Relaxed structures from a DFT study of a free-standing (101) film of 8 cation layers cut from polar orthorhombic (Pca21) HfO2; polar axis c, with 3 H2O taken up on each face and 1 × (H⁺ taken off on the positive face and H⁺ added on the negative face) per 36 Å² cell

They can include metastable forms, forms that only their symmetry keeps from distorting, and reference structures, such as a clean host or a free molecule. Many lattices were held, and may come from another functional. Learned potentials proposed many of the starting structures, and made any amorphous part.

A film (12 H, 16 Hf and 38 O atoms), relaxed in r2SCAN+rVV10:
66
Lattice="5.0147 0 0 0 7.2581 0 0 0 33.2" pbc="T T F"
H 1.394 0.672 7.021
H 1.546 5.164 7.161
O 1.441 4.294 7.569
O 1.659 0.016 7.67
H 3.85 0.775 8.379
H 4.102 3.015 8.644
H 3.306 5.783 8.714
O 4.343 0.873 9.202
O 4.346 3.46 9.465
Hf 1.315 4.066 9.51
O 2.729 5.744 9.483
Hf 1.276 0.261 9.649
O 2.042 2.163 9.581
O 0.371 5.778 10.338
Hf 3.623 2.127 11.067
O 2.661 0.16 11.347
O 2.358 3.944 11.334
O 0.355 1.185 11.438
Hf 3.714 5.545 11.484
O 4.734 3.802 12.076
Hf 1.364 0.313 13.029
O 2.776 2.025 13.043
O 4.672 6.457 13.131
Hf 1.376 3.658 13.242
O 2.329 5.564 13.213
O 0.435 1.961 14.057
Hf 3.694 5.673 14.842
O 2.331 0.164 14.911
O 0.392 4.585 14.933
O 2.747 3.674 15
Hf 3.7 1.8 15.055
O 4.668 0.061 15.811
Hf 1.363 3.79 16.629
O 2.729 5.529 16.715
O 2.312 1.807 16.819
O 4.663 2.707 16.758
Hf 1.37 7.173 16.879
O 0.383 5.434 17.613
Hf 3.691 1.92 18.441
O 2.323 3.667 18.531
O 0.372 0.799 18.578
O 2.741 7.18 18.619
Hf 3.694 5.292 18.694
O 4.664 3.552 19.437
Hf 1.358 0.035 20.26
O 2.667 1.761 20.292
O 2.242 5.358 20.403
O 4.641 6.168 20.433
Hf 1.39 3.42 20.513
O 0.36 1.681 21.281
O 2.856 3.497 22.061
Hf 3.572 5.451 22.068
O 0.402 4.396 22.219
O 2.376 7.213 22.178
Hf 3.644 1.597 22.26
H 0.651 7.068 22.981
H 0.671 3.996 23.053
O 4.698 7.058 23.116
O 3.764 2.314 24.176
O 3.216 4.898 24.203
H 3.38 3.912 24.334
H 4.599 7.007 24.74
H 3.99 1.736 24.914
H 3.595 5.421 24.941
O 4.337 6.888 25.697
H 0.145 6.769 26.179

A film (12 H, 16 Hf and 38 O atoms), relaxed in r2SCAN+rVV10:
66
Lattice="5.0147 0 0 0 7.2581 0 0 0 31.7" pbc="T T F"
H 1.377 0.685 6.988
H 1.532 5.176 7.129
O 1.43 4.306 7.538
O 1.643 0.03 7.638
H 3.838 0.796 8.344
H 4.082 3.037 8.608
H 3.291 5.8 8.683
O 4.327 0.883 9.171
O 4.332 3.473 9.432
O 2.027 2.177 9.55
Hf 1.3 4.079 9.479
O 2.713 5.758 9.451
Hf 1.261 0.275 9.617
O 0.356 5.791 10.306
Hf 3.609 2.14 11.034
O 2.647 0.174 11.315
O 2.344 3.958 11.302
O 0.34 1.198 11.407
Hf 3.699 5.559 11.452
O 4.721 3.815 12.042
Hf 1.349 0.327 12.997
O 2.761 2.039 13.011
O 4.658 6.47 13.1
Hf 1.36 3.672 13.21
O 2.314 5.577 13.182
O 0.42 1.974 14.026
Hf 3.679 5.687 14.81
O 2.316 0.178 14.88
O 0.376 4.599 14.902
Hf 3.685 1.814 15.023
O 2.732 3.688 14.969
O 4.653 0.075 15.78
Hf 1.348 3.803 16.599
O 4.646 2.724 16.728
O 2.713 5.544 16.683
O 2.298 1.819 16.787
Hf 1.353 7.187 16.848
O 0.368 5.446 17.581
Hf 3.674 1.933 18.409
O 0.357 0.818 18.544
O 2.309 3.678 18.498
O 2.724 7.189 18.593
Hf 3.678 5.3 18.657
O 4.653 3.562 19.416
Hf 1.338 0.041 20.23
O 2.652 1.786 20.262
O 2.236 5.351 20.377
O 4.627 6.179 20.384
Hf 1.37 3.43 20.499
O 0.348 1.683 21.259
Hf 3.568 5.454 22.024
O 2.84 3.495 22.102
O 2.354 7.224 22.108
Hf 3.622 1.582 22.211
O 0.374 4.391 22.188
H 0.692 4.02 23.031
H 0.586 7.022 23.018
O 4.632 7.03 23.087
O 3.64 2.048 24.243
O 2.935 5.232 24.164
H 2.212 4.618 24.442
H 1.892 2.649 24.596
H 3.921 1.248 24.7
H 0.3 2.88 24.676
O 1.179 3.313 24.712
H 2.924 6.025 24.705

A film (12 H, 16 Hf and 38 O atoms), relaxed in r2SCAN+rVV10:
66
Lattice="5.0147 0 0 0 7.2581 0 0 0 33.3" pbc="T T F"
H 0.612 4.148 7.015
H 0.433 0.176 7.31
H 1.254 6.074 7.519
O 1.229 4.579 7.611
O 1.27 7.103 7.654
H 4.177 1.672 8.71
H 3.374 5.841 8.881
O 4.327 0.901 9.271
O 2.671 5.781 9.536
O 2.034 2.185 9.556
Hf 1.229 4.063 9.627
O 4.393 3.517 9.786
Hf 1.288 0.331 9.856
O 0.356 5.872 10.478
Hf 3.652 2.191 11.175
O 2.682 0.182 11.444
O 2.256 3.919 11.431
O 0.41 1.266 11.564
Hf 3.694 5.504 11.581
O 4.632 3.861 12.388
Hf 1.381 0.314 13.161
O 2.786 2.022 13.168
O 4.657 6.502 13.223
O 2.321 5.574 13.3
Hf 1.374 3.657 13.388
O 0.458 1.956 14.199
Hf 3.711 5.675 14.933
O 2.344 0.155 15.025
O 2.758 3.682 15.11
O 0.421 4.619 15.071
Hf 3.708 1.8 15.167
O 4.68 0.059 15.921
Hf 1.381 3.795 16.753
O 2.756 5.53 16.823
O 2.328 1.808 16.926
O 4.675 2.718 16.868
Hf 1.385 7.169 16.99
O 0.412 5.441 17.743
Hf 3.708 1.922 18.55
O 2.342 3.666 18.644
O 0.391 0.805 18.687
O 2.759 7.182 18.727
Hf 3.711 5.294 18.804
O 4.682 3.553 19.548
Hf 1.374 0.037 20.369
O 2.685 1.762 20.401
O 2.259 5.36 20.511
O 4.657 6.173 20.543
Hf 1.406 3.421 20.624
O 0.378 1.683 21.392
O 2.874 3.499 22.169
Hf 3.588 5.453 22.176
O 0.419 4.399 22.327
O 2.392 7.214 22.286
Hf 3.66 1.597 22.368
H 0.666 7.07 23.088
H 0.687 3.998 23.161
O 4.714 7.06 23.224
O 3.772 2.313 24.284
O 3.229 4.9 24.31
H 3.391 3.913 24.441
H 4.617 7.005 24.847
H 4.001 1.737 25.022
H 3.61 5.422 25.048
O 4.357 6.882 25.804
H 0.166 6.759 26.285
